Relaxed structures: amorphous Hf0.5Mg0.5O1.09N0.27 on 4H-SiC

The learned potential PET-MAD made the insulator by melting and quenching. DFT then relaxed each cell, the stacks only partly.

A periodic stack with two interfaces, and hydrogen caps where the channel is cut (C120H24Hf22Mg22N14O57Si120), relaxed in r2SCAN:
379
Lattice="9.2284 5.328 0 -9.2284 5.328 0 0 0 43.6205" pbc="T T T"
Si 4.649 2.695 0.015
Si -6.197 5.335 0.012
Si -3.109 5.374 0.002
Si 1.516 8.011 0.029
Si 0.003 5.34 0.059
Si -1.526 8 0.08
C -3.077 1.809 0.544
C 0.005 1.814 0.596
C 3.086 1.799 0.585
C -1.556 4.48 0.621
C 1.559 4.458 0.594
C 4.614 4.473 0.615
C 7.689 4.46 0.613
C 3.085 7.149 0.603
C 1.495 9.789 0.605
C -4.634 4.489 0.651
C -3.069 7.132 0.653
C 0.001 7.111 0.665
Si -3.077 1.78 2.485
Si 0.004 1.781 2.49
Si 3.077 1.78 2.499
Si -4.62 4.447 2.52
Si -1.543 4.444 2.515
Si 1.544 4.439 2.502
Si 4.614 4.447 2.509
Si 7.693 4.446 2.507
Si -3.077 7.107 2.53
Si 0.001 7.104 2.539
Si 3.08 7.112 2.502
Si 1.527 9.772 2.501
C -1.538 0.888 3.142
C 1.538 0.888 3.142
C -6.152 3.552 3.142
C -3.076 3.552 3.142
C 0 3.552 3.142
C 3.076 3.552 3.142
C 6.152 3.552 3.142
C -4.614 6.216 3.142
C -1.538 6.216 3.142
C 1.538 6.216 3.142
C 4.614 6.216 3.142
C 0 8.88 3.142
Si -1.538 0.888 5.036
Si 1.538 0.888 5.036
Si -6.152 3.552 5.036
Si -3.076 3.552 5.036
Si 0 3.552 5.036
Si 3.076 3.552 5.036
Si 6.152 3.552 5.036
Si -4.614 6.216 5.036
Si -1.538 6.216 5.036
Si 1.538 6.216 5.036
Si 4.614 6.216 5.036
Si 0 8.88 5.036
C -3.076 1.776 5.666
C 0 1.776 5.666
C 3.076 1.776 5.666
C -7.69 4.44 5.666
C -4.614 4.44 5.666
C -1.538 4.44 5.666
C 1.538 4.44 5.666
C 4.614 4.44 5.666
C 7.69 4.44 5.666
C -3.076 7.104 5.666
C 0 7.104 5.666
C 3.076 7.104 5.666
Si -3.076 1.776 7.554
Si 0 1.776 7.554
Si 3.076 1.776 7.554
Si -7.69 4.44 7.554
Si -4.614 4.44 7.554
Si -1.538 4.44 7.554
Si 1.538 4.44 7.554
Si 4.614 4.44 7.554
Si 7.69 4.44 7.554
Si -3.076 7.104 7.554
Si 0 7.104 7.554
Si 3.076 7.104 7.554
C 0 0 8.178
C -4.614 2.664 8.178
C -1.538 2.664 8.178
C 1.538 2.664 8.178
C 4.614 2.664 8.178
C -6.152 5.328 8.178
C -3.076 5.328 8.178
C 0 5.328 8.178
C 3.076 5.328 8.178
C 6.152 5.328 8.178
C -1.538 7.992 8.178
C 1.538 7.992 8.178
Si 0 0 10.071
Si -4.614 2.664 10.071
Si -1.538 2.664 10.071
Si 1.538 2.664 10.071
Si 4.614 2.664 10.071
Si -6.152 5.328 10.071
Si -3.076 5.328 10.071
Si 0 5.328 10.071
Si 3.076 5.328 10.071
Si 6.152 5.328 10.071
Si -1.538 7.992 10.071
Si 1.538 7.992 10.071
C -3.076 1.776 10.702
C 0 1.776 10.702
C 3.076 1.776 10.702
C -7.69 4.44 10.702
C -4.614 4.44 10.702
C -1.538 4.44 10.702
C 1.538 4.44 10.702
C 4.614 4.44 10.702
C 7.69 4.44 10.702
C -3.076 7.104 10.702
C 0 7.104 10.702
C 3.076 7.104 10.702
H -3.076 1.776 11.772
H 0 1.776 11.772
H 3.076 1.776 11.772
H -7.69 4.44 11.772
H -4.614 4.44 11.772
H -1.538 4.44 11.772
H 1.538 4.44 11.772
H 4.614 4.44 11.772
H 7.69 4.44 11.772
H -3.076 7.104 11.772
H 0 7.104 11.772
H 3.076 7.104 11.772
H -3.076 1.776 15.632
H 0 1.776 15.632
H 3.076 1.776 15.632
H -7.69 4.44 15.632
H -4.614 4.44 15.632
H -1.538 4.44 15.632
H 1.538 4.44 15.632
H 4.614 4.44 15.632
H 7.69 4.44 15.632
H -3.076 7.104 15.632
H 0 7.104 15.632
H 3.076 7.104 15.632
C -3.076 1.776 16.702
C 0 1.776 16.702
C 3.076 1.776 16.702
C -7.69 4.44 16.702
C -4.614 4.44 16.702
C -1.538 4.44 16.702
C 1.538 4.44 16.702
C 4.614 4.44 16.702
C 7.69 4.44 16.702
C -3.076 7.104 16.702
C 0 7.104 16.702
C 3.076 7.104 16.702
Si 0 0 17.333
Si -4.614 2.664 17.333
Si -1.538 2.664 17.333
Si 1.538 2.664 17.333
Si 4.614 2.664 17.333
Si -6.152 5.328 17.333
Si -3.076 5.328 17.333
Si 0 5.328 17.333
Si 3.076 5.328 17.333
Si 6.152 5.328 17.333
Si -1.538 7.992 17.333
Si 1.538 7.992 17.333
C 0 0 19.227
C -4.614 2.664 19.227
C -1.538 2.664 19.227
C 1.538 2.664 19.227
C 4.614 2.664 19.227
C -6.152 5.328 19.227
C -3.076 5.328 19.227
C 0 5.328 19.227
C 3.076 5.328 19.227
C 6.152 5.328 19.227
C -1.538 7.992 19.227
C 1.538 7.992 19.227
Si -3.076 1.776 19.85
Si 0 1.776 19.85
Si 3.076 1.776 19.85
Si -7.69 4.44 19.85
Si -4.614 4.44 19.85
Si -1.538 4.44 19.85
Si 1.538 4.44 19.85
Si 4.614 4.44 19.85
Si 7.69 4.44 19.85
Si -3.076 7.104 19.85
Si 0 7.104 19.85
Si 3.076 7.104 19.85
C -3.076 1.776 21.738
C 0 1.776 21.738
C 3.076 1.776 21.738
C -7.69 4.44 21.738
C -4.614 4.44 21.738
C -1.538 4.44 21.738
C 1.538 4.44 21.738
C 4.614 4.44 21.738
C 7.69 4.44 21.738
C -3.076 7.104 21.738
C 0 7.104 21.738
C 3.076 7.104 21.738
Si -1.538 0.888 22.369
Si 1.538 0.888 22.369
Si -6.152 3.552 22.369
Si -3.076 3.552 22.369
Si 0 3.552 22.369
Si 3.076 3.552 22.369
Si 6.152 3.552 22.369
Si -4.614 6.216 22.369
Si -1.538 6.216 22.369
Si 1.538 6.216 22.369
Si 4.614 6.216 22.369
Si 0 8.88 22.369
C -1.538 0.888 24.262
C 1.538 0.888 24.262
C -6.152 3.552 24.262
C -3.076 3.552 24.262
C 0 3.552 24.262
C 3.076 3.552 24.262
C 6.152 3.552 24.262
C -4.614 6.216 24.262
C -1.538 6.216 24.262
C 1.538 6.216 24.262
C 4.614 6.216 24.262
C 0 8.88 24.262
Si 0.004 1.771 24.889
Si -4.612 4.432 24.903
Si -1.539 4.434 24.9
Si 1.54 4.435 24.897
Si 4.611 4.437 24.896
Si -6.151 7.098 24.901
Si -3.078 7.1 24.891
Si 0.002 7.097 24.896
Si 3.077 7.096 24.905
Si 6.149 7.098 24.896
Si -1.54 9.763 24.896
Si 1.543 9.759 24.887
C 0.02 1.739 26.76
C -4.61 4.41 26.799
C -1.537 4.416 26.786
C 1.546 4.408 26.796
C 4.609 4.409 26.795
C -6.146 7.074 26.816
C -3.082 7.078 26.786
C 0.008 7.07 26.803
C 3.075 7.071 26.798
C 6.147 7.067 26.765
C -1.54 9.73 26.808
C 1.548 9.725 26.777
Si -1.534 2.606 27.448
Si 1.53 2.631 27.4
Si -6.152 5.279 27.416
Si -3.073 5.301 27.405
Si 0.005 5.279 27.392
Si 6.139 5.309 27.381
Si -1.542 7.929 27.413
Si -4.605 7.965 27.415
Si 1.549 7.955 27.413
Si 0.019 10.624 27.367
Si 3.08 5.299 27.464
Si 4.629 7.948 27.453
O 0.059 10.548 29.016
N -1.494 2.545 29.086
O 1.555 2.635 29.082
O 6.102 5.219 29.066
O -6.192 5.254 29.072
O -3.079 5.342 29.062
O 0.05 5.259 29.07
O -1.546 7.86 29.067
O 1.541 7.943 29.107
O -4.602 7.975 29.101
N 3.081 5.254 29.206
N 4.587 7.912 29.159
Mg -1.481 9.654 29.923
Mg -1.616 4.29 30.002
Mg -0.068 1.604 30.121
Mg -4.53 4.429 30.088
Mg -6.177 7.008 30.122
Mg -2.892 1.716 30.21
Mg 1.435 9.736 30.234
Mg -0.135 6.995 30.261
Hf 3.152 7.156 30.303
Hf 4.689 4.323 30.412
Hf 1.488 4.365 30.424
Mg -3.007 6.892 30.497
O 3.089 3.512 31.319
O -1.462 5.823 31.341
O 7.759 5.823 31.291
O -4.751 6.121 31.263
O -0.036 8.733 31.332
O -2.916 8.817 31.32
O -0.031 3.319 31.368
O -3.067 3.457 31.391
O -7.657 6.145 31.366
O 1.456 6.171 31.371
O 4.505 6.087 31.607
N 3.054 8.743 31.783
Hf -6.033 5.349 32.584
Hf -1.383 9.594 32.706
Mg 1.316 7.697 32.778
Mg 0.415 1.748 32.873
Hf -1.116 4.452 32.9
Hf -4.077 2.884 33.008
Mg 3.595 5.32 33.448
O -2.309 3.175 33.933
N 0.674 3.677 33.959
N -4.658 4.593 33.98
N 8.296 5.833 34.011
O 0.071 8.627 34.004
N -7.115 6.06 34.251
O 2.158 6.491 34.291
O -2.706 9.038 34.309
O 4.954 6.609 34.417
O 3.609 3.694 34.531
N -1.156 5.766 34.459
Hf 0.665 5.349 35.175
Hf 2.003 2.6 35.303
Hf 6.74 5.779 35.346
Hf 0.565 10.241 35.264
Mg -1.182 7.711 35.364
Mg -2.662 4.376 35.464
Hf 5.13 3.07 35.73
Mg 3.429 7.391 35.665
Hf -5.584 5.184 35.751
N 2.162 9.192 36.282
O -1.022 9.597 36.42
O 0.669 1.307 36.46
N -5.572 7.156 36.539
O -4.334 3.816 36.572
O -2.676 7.084 36.588
O 5.382 4.738 36.686
O -2.07 1.649 36.831
N 1.14 3.961 36.763
O 0.088 6.568 37.029
O -1.72 4.202 37.288
Hf -0.396 2.569 37.537
O 3.007 6.609 37.464
Hf -1.776 6.069 38.097
Hf 1.514 5.375 38.232
Hf 2.329 8.498 38.227
Mg -3.498 3.443 38.279
Mg -0.783 9.403 38.331
Mg 3.447 2.526 38.489
Mg 5.498 5.492 38.477
O 0.994 9.747 39.129
O -3.304 5.304 39.189
O -5.405 3.529 39.422
O 2.157 3.927 39.413
O 5.964 7.196 39.424
O -1.451 7.714 39.448
N -0.118 1.962 39.513
O 4.799 3.722 39.465
O 7.164 4.9 39.481
O -0.253 5.308 39.455
O 1.66 7.056 39.621
O -5.946 6.416 39.795
Hf -7.919 6.003 40.477
Hf -1.783 1.296 40.647
Hf -4.691 5.007 40.675
Hf -2.884 8.831 40.706
Mg 0.204 3.711 40.763
Hf -0.014 6.951 40.816
Mg 3.257 3.685 41.002
Mg 3.158 7.274 41.038
N -0.111 0.189 41.804
O 1.623 2.707 41.891
O 6.25 5.237 41.924
O 3.164 5.448 41.933
O -1.465 2.836 41.951
O 4.783 2.816 41.985
O -4.711 2.987 41.95
O -6.32 5.308 41.985
O 0.021 5.346 42.018
O -3.263 5.456 42.005
O -1.478 7.912 42.026
O 1.435 7.863 42.004
Si -0.032 0.047 43.503
Si -1.522 2.727 43.599
Si 1.549 2.679 43.565
Si -4.62 2.76 43.577
Si 6.157 5.334 43.607
Si 3.094 5.384 43.579

A periodic stack with two interfaces, and hydrogen caps where the channel is cut (C120H24Hf22Mg22N14O57Si120), relaxed in r2SCAN:
379
Lattice="9.2284 5.328 0 -9.2284 5.328 0 0 0 43.5727" pbc="T T T"
Si -1.488 2.636 0.012
Si -6.137 5.321 0.021
Si -3.061 5.323 0.021
Si 0.011 5.302 0.037
Si 3.067 5.312 0.031
C 0.039 1.745 0.612
C -3.05 1.783 0.631
C -4.609 4.449 0.632
C -1.528 4.426 0.647
C 1.544 4.416 0.613
C 4.62 4.432 0.61
C 7.698 4.453 0.584
C -6.13 7.108 0.595
C -3.061 7.118 0.601
C 0.009 7.093 0.609
C 3.096 7.085 0.625
C 1.562 9.747 0.604
Si -3.071 1.774 2.504
Si 0.009 1.767 2.501
Si 3.079 1.779 2.501
Si -4.614 4.44 2.516
Si -1.539 4.437 2.52
Si 1.538 4.433 2.51
Si 4.617 4.437 2.506
Si 7.692 4.445 2.493
Si -3.073 7.108 2.503
Si 0.001 7.102 2.499
Si 3.079 7.1 2.505
Si 1.543 9.762 2.5
C -1.538 0.888 3.142
C 1.538 0.888 3.142
C -6.152 3.552 3.142
C -3.076 3.552 3.142
C 0 3.552 3.142
C 3.076 3.552 3.142
C 6.152 3.552 3.142
C -4.614 6.216 3.142
C -1.538 6.216 3.142
C 1.538 6.216 3.142
C 4.614 6.216 3.142
C 0 8.88 3.142
Si -1.538 0.888 5.036
Si 1.538 0.888 5.036
Si -6.152 3.552 5.036
Si -3.076 3.552 5.036
Si 0 3.552 5.036
Si 3.076 3.552 5.036
Si 6.152 3.552 5.036
Si -4.614 6.216 5.036
Si -1.538 6.216 5.036
Si 1.538 6.216 5.036
Si 4.614 6.216 5.036
Si 0 8.88 5.036
C -3.076 1.776 5.666
C 0 1.776 5.666
C 3.076 1.776 5.666
C -7.69 4.44 5.666
C -4.614 4.44 5.666
C -1.538 4.44 5.666
C 1.538 4.44 5.666
C 4.614 4.44 5.666
C 7.69 4.44 5.666
C -3.076 7.104 5.666
C 0 7.104 5.666
C 3.076 7.104 5.666
Si -3.076 1.776 7.554
Si 0 1.776 7.554
Si 3.076 1.776 7.554
Si -7.69 4.44 7.554
Si -4.614 4.44 7.554
Si -1.538 4.44 7.554
Si 1.538 4.44 7.554
Si 4.614 4.44 7.554
Si 7.69 4.44 7.554
Si -3.076 7.104 7.554
Si 0 7.104 7.554
Si 3.076 7.104 7.554
C 0 0 8.178
C -4.614 2.664 8.178
C -1.538 2.664 8.178
C 1.538 2.664 8.178
C 4.614 2.664 8.178
C -6.152 5.328 8.178
C -3.076 5.328 8.178
C 0 5.328 8.178
C 3.076 5.328 8.178
C 6.152 5.328 8.178
C -1.538 7.992 8.178
C 1.538 7.992 8.178
Si 0 0 10.071
Si -4.614 2.664 10.071
Si -1.538 2.664 10.071
Si 1.538 2.664 10.071
Si 4.614 2.664 10.071
Si -6.152 5.328 10.071
Si -3.076 5.328 10.071
Si 0 5.328 10.071
Si 3.076 5.328 10.071
Si 6.152 5.328 10.071
Si -1.538 7.992 10.071
Si 1.538 7.992 10.071
C -3.076 1.776 10.702
C 0 1.776 10.702
C 3.076 1.776 10.702
C -7.69 4.44 10.702
C -4.614 4.44 10.702
C -1.538 4.44 10.702
C 1.538 4.44 10.702
C 4.614 4.44 10.702
C 7.69 4.44 10.702
C -3.076 7.104 10.702
C 0 7.104 10.702
C 3.076 7.104 10.702
H -3.076 1.776 11.772
H 0 1.776 11.772
H 3.076 1.776 11.772
H -7.69 4.44 11.772
H -4.614 4.44 11.772
H -1.538 4.44 11.772
H 1.538 4.44 11.772
H 4.614 4.44 11.772
H 7.69 4.44 11.772
H -3.076 7.104 11.772
H 0 7.104 11.772
H 3.076 7.104 11.772
H -3.076 1.776 15.632
H 0 1.776 15.632
H 3.076 1.776 15.632
H -7.69 4.44 15.632
H -4.614 4.44 15.632
H -1.538 4.44 15.632
H 1.538 4.44 15.632
H 4.614 4.44 15.632
H 7.69 4.44 15.632
H -3.076 7.104 15.632
H 0 7.104 15.632
H 3.076 7.104 15.632
C -3.076 1.776 16.702
C 0 1.776 16.702
C 3.076 1.776 16.702
C -7.69 4.44 16.702
C -4.614 4.44 16.702
C -1.538 4.44 16.702
C 1.538 4.44 16.702
C 4.614 4.44 16.702
C 7.69 4.44 16.702
C -3.076 7.104 16.702
C 0 7.104 16.702
C 3.076 7.104 16.702
Si 0 0 17.333
Si -4.614 2.664 17.333
Si -1.538 2.664 17.333
Si 1.538 2.664 17.333
Si 4.614 2.664 17.333
Si -6.152 5.328 17.333
Si -3.076 5.328 17.333
Si 0 5.328 17.333
Si 3.076 5.328 17.333
Si 6.152 5.328 17.333
Si -1.538 7.992 17.333
Si 1.538 7.992 17.333
C 0 0 19.227
C -4.614 2.664 19.227
C -1.538 2.664 19.227
C 1.538 2.664 19.227
C 4.614 2.664 19.227
C -6.152 5.328 19.227
C -3.076 5.328 19.227
C 0 5.328 19.227
C 3.076 5.328 19.227
C 6.152 5.328 19.227
C -1.538 7.992 19.227
C 1.538 7.992 19.227
Si -3.076 1.776 19.85
Si 0 1.776 19.85
Si 3.076 1.776 19.85
Si -7.69 4.44 19.85
Si -4.614 4.44 19.85
Si -1.538 4.44 19.85
Si 1.538 4.44 19.85
Si 4.614 4.44 19.85
Si 7.69 4.44 19.85
Si -3.076 7.104 19.85
Si 0 7.104 19.85
Si 3.076 7.104 19.85
C -3.076 1.776 21.738
C 0 1.776 21.738
C 3.076 1.776 21.738
C -7.69 4.44 21.738
C -4.614 4.44 21.738
C -1.538 4.44 21.738
C 1.538 4.44 21.738
C 4.614 4.44 21.738
C 7.69 4.44 21.738
C -3.076 7.104 21.738
C 0 7.104 21.738
C 3.076 7.104 21.738
Si -1.538 0.888 22.369
Si 1.538 0.888 22.369
Si -6.152 3.552 22.369
Si -3.076 3.552 22.369
Si 0 3.552 22.369
Si 3.076 3.552 22.369
Si 6.152 3.552 22.369
Si -4.614 6.216 22.369
Si -1.538 6.216 22.369
Si 1.538 6.216 22.369
Si 4.614 6.216 22.369
Si 0 8.88 22.369
C -1.538 0.888 24.262
C 1.538 0.888 24.262
C -6.152 3.552 24.262
C -3.076 3.552 24.262
C 0 3.552 24.262
C 3.076 3.552 24.262
C 6.152 3.552 24.262
C -4.614 6.216 24.262
C -1.538 6.216 24.262
C 1.538 6.216 24.262
C 4.614 6.216 24.262
C 0 8.88 24.262
Si -3.078 1.778 24.89
Si -0.004 1.776 24.887
Si 3.071 1.773 24.893
Si -4.614 4.436 24.891
Si -1.54 4.439 24.893
Si 1.534 4.441 24.891
Si 4.612 4.439 24.884
Si -3.077 7.105 24.89
Si -0.003 7.109 24.897
Si 3.073 7.105 24.893
Si -1.536 9.766 24.903
Si 1.533 9.768 24.893
C -0.022 1.781 26.768
C 3.054 1.772 26.793
C -4.623 4.433 26.798
C -1.552 4.447 26.787
C 1.52 4.447 26.79
C 4.6 4.439 26.777
C 7.683 4.44 26.817
C -3.094 7.113 26.79
C -0.018 7.122 26.789
C 3.06 7.11 26.798
C 6.136 7.109 26.777
C 1.519 9.774 26.782
Si -0.012 0.025 27.404
Si -1.55 2.659 27.431
Si 1.498 2.66 27.411
Si 4.588 2.664 27.381
Si -6.169 5.318 27.398
Si -3.092 5.339 27.387
Si 3.063 5.328 27.371
Si 6.138 5.331 27.397
Si -0.018 5.354 27.393
Si -1.557 7.992 27.45
Si 1.511 8.003 27.448
Si 4.603 7.98 27.406
O 1.477 2.68 29.038
O 4.546 2.685 29.041
O -6.164 5.192 29.05
O 3.068 5.319 29.047
O -0.115 5.428 29.041
O 6.122 5.401 29.023
O 0.089 0.108 29.067
N -1.556 2.66 29.148
O -3.122 5.366 29.06
O -1.619 7.912 29.099
O 4.577 7.933 29.105
N 1.512 8.02 29.174
Mg 2.938 3.529 29.925
Hf -1.443 4.449 30.218
Hf -7.763 4.562 30.235
Mg -4.641 4.562 30.193
Hf 6.274 6.886 30.296
Hf 2.937 6.951 30.279
Mg -0.101 7.181 30.312
Mg 0.155 1.921 30.351
Hf -3.246 7.419 30.418
O -3.126 3.584 31.255
O -1.698 6.246 31.281
O -7.66 6.222 31.422
O 1.454 6.282 31.411
O 3.006 8.841 31.431
O 5.946 3.7 31.495
O -1.536 1.116 31.614
O -0.174 3.685 31.58
N -4.513 6.194 31.555
O 4.578 6.468 31.552
O 0.202 8.976 31.685
O 2.716 3.539 31.862
Mg 7.611 4.521 32.179
Hf -6.065 6.835 32.587
Mg -4.529 2.861 32.663
Mg 4.437 4.423 32.687
Mg -2.966 5.385 32.771
Hf 1.279 4.944 32.942
Mg -1.332 2.787 32.999
Hf 1.65 8.746 33.267
O 4.236 2.702 33.923
O 6.667 4.344 33.99
O 2.956 5.023 34.005
O -6.457 5.356 33.962
O 1.001 6.925 34.001
N -3.18 3.654 34.052
O 3.366 8.061 34.115
O -0.066 4.145 34.233
O -2.367 6.404 34.311
O -1.14 1.533 34.531
O 0.524 9.536 34.724
Hf -3.251 7.983 34.967
Mg -5.084 4.243 35.215
Mg 2.721 6.591 35.262
Mg -1.515 5.125 35.538
Hf 7.959 5.056 35.473
Hf -2.951 2.311 35.589
Mg 0.04 2.756 35.618
Mg 3.229 3.648 35.666
Mg 0.233 7.681 35.678
Mg -7.482 5.749 35.796
O 1.799 2.408 36.231
O -1.531 8.42 36.223
O -4.402 8.04 36.56
O -1.567 3.3 36.666
N 6.467 5.769 36.716
O -5.945 5.16 36.817
N 3.01 5.336 36.836
O -0.184 6.046 36.762
O -0.024 0.505 36.898
N -4.403 2.808 36.908
O 1.799 7.899 36.875
O -2.824 5.699 37.151
Hf 4.617 5.963 37.803
Mg -4.716 6.537 37.788
Hf -1.666 7.334 38.025
Hf 1.374 5.995 38.148
Mg 1.662 2.56 38.222
Hf -6.291 3.633 38.183
Hf -2.925 3.927 38.202
Hf 7.854 6.058 38.451
O 3.212 7.021 39.075
O -1.596 9.538 39.115
O -2.95 1.907 39.168
O 1.467 4.275 39.203
O -4.586 4.606 39.191
N -0.143 7.001 39.293
O 0.154 1.747 39.355
O -7.608 4.408 39.448
O -6.138 7.064 39.404
O 4.662 4.69 39.459
N -3.091 7.088 39.505
O -1.647 4.295 39.69
Mg 2.962 3.644 40.634
Hf 6.263 3.729 40.645
Mg -0.005 3.468 40.732
Hf -4.521 6.122 40.702
Hf -7.744 6.158 40.728
Mg 0.366 8.648 40.676
Hf -1.358 6.204 40.839
Hf 4.35 6.386 40.906
Mg -2.88 3.372 41.087
N 1.576 2.583 41.766
N 5.966 5.341 41.807
O -4.582 7.994 41.809
N -1.52 8.04 41.788
N -4.554 2.69 41.87
O -0.044 5.202 41.945
O 3.077 5.253 41.921
N -3.074 5.356 41.856
O -6.125 5.456 41.897
O 1.573 7.889 41.917
O 0.165 10.526 41.873
O -1.376 2.664 41.966
Si 1.553 2.646 43.486
Si 6.149 5.36 43.52
Si -1.51 8.009 43.532
Si 1.57 7.952 43.508
Si -4.596 2.673 43.559
Si -4.598 7.998 43.561
Si 0.028 10.626 43.553
